Relaxed surfaces of LuCsHf2O6 (P-31m)

Miller indices refer to the conventional cell with roughly a = 5.6 Å, c = 6.8 Å. A slab's termination, or an adsorbate's site, needn't be the most stable one. Unless it was free, the lattice is the bulk crystal's, which may come from another functional.

A (0001) slab (4 Cs, 8 Hf, 4 Lu and 24 O atoms), relaxed in r2SCAN with the first 14 atoms held:
40
Lattice="5.6313 0 0 0 9.7537 0 0 0 30.8858" pbc="T T F"
O 1.957 0 12.842
O 4.653 1.695 12.842
O 1.837 3.182 12.842
O 4.773 4.877 12.842
O 1.837 6.572 12.842
O 4.653 8.059 12.842
Cs 0 0 15.443
Cs 2.816 4.877 15.443
O 3.674 0 18.044
O 0.979 1.695 18.044
O 3.794 3.182 18.044
O 0.859 4.877 18.044
O 3.794 6.572 18.044
O 0.979 8.059 18.044
Cs 5.623 0 8.527
O 3.692 0 10.782
O 0.971 1.665 10.792
O 3.809 3.144 10.79
O 0.831 4.877 10.8
O 3.809 6.609 10.79
O 0.971 8.089 10.792
Lu 2.819 4.877 11.659
Hf 2.814 1.635 11.821
Hf 0.002 3.261 11.828
Hf 0.002 6.492 11.828
Hf 2.814 8.118 11.821
Lu 5.63 0 11.92
Lu 2.817 4.877 18.966
Hf 2.814 1.616 19.057
Hf 0.002 3.241 19.065
Hf 0.002 6.512 19.065
Hf 2.814 8.138 19.057
Lu 5.628 0 19.226
O 1.985 0 20.086
O 4.638 1.733 20.096
O 1.845 3.212 20.094
O 4.755 4.877 20.104
O 1.845 6.542 20.094
O 4.638 8.021 20.096
Cs 2.823 4.877 22.359

A (2-1-12) slab (5 Cs, 10 Hf, 5 Lu and 30 O atoms), relaxed in r2SCAN:
50
Lattice="9.1824 0 0 0 9.7537 0 0 0 25.5638" pbc="T T F"
O 1.352 1.695 8.246
O 1.352 8.059 8.246
Lu 0.049 0 8.322
O 8.021 4.877 8.416
O 7.84 1.793 8.524
Cs 4.326 4.877 8.485
O 7.84 7.96 8.524
O 1.465 4.877 8.565
Hf 0.227 3.257 8.651
Hf 0.227 6.497 8.651
Cs 2.932 0 10.429
O 8.782 0 10.427
Hf 7.42 1.613 10.513
Lu 7.381 4.877 10.516
Hf 7.42 8.14 10.513
O 6.106 0 10.598
O 8.9 3.185 10.565
O 8.9 6.568 10.565
O 6.022 3.185 10.683
O 6.022 6.569 10.683
O 7.127 1.695 12.618
O 7.127 8.059 12.618
O 7.058 4.877 12.707
Lu 5.729 0 12.782
Hf 5.729 3.243 12.782
Cs 1.138 4.877 12.782
Hf 5.729 6.511 12.782
O 4.33 1.695 12.946
O 4.4 4.877 12.857
O 4.33 8.059 12.946
O 5.436 3.185 14.881
O 5.436 6.569 14.881
O 5.351 0 14.966
O 2.558 3.185 14.999
Lu 4.077 4.877 15.048
O 2.558 6.568 14.999
O 2.675 0 15.137
Cs 8.525 0 15.135
Hf 4.037 1.613 15.05
Hf 4.037 8.14 15.05
Hf 2.048 3.257 16.913
Hf 2.048 6.497 16.913
O 3.618 1.793 17.04
O 0.811 4.877 16.998
O 3.618 7.96 17.04
O 3.437 4.877 17.148
Cs 7.132 4.877 17.078
Lu 2.226 0 17.241
O 0.923 1.695 17.318
O 0.923 8.059 17.318
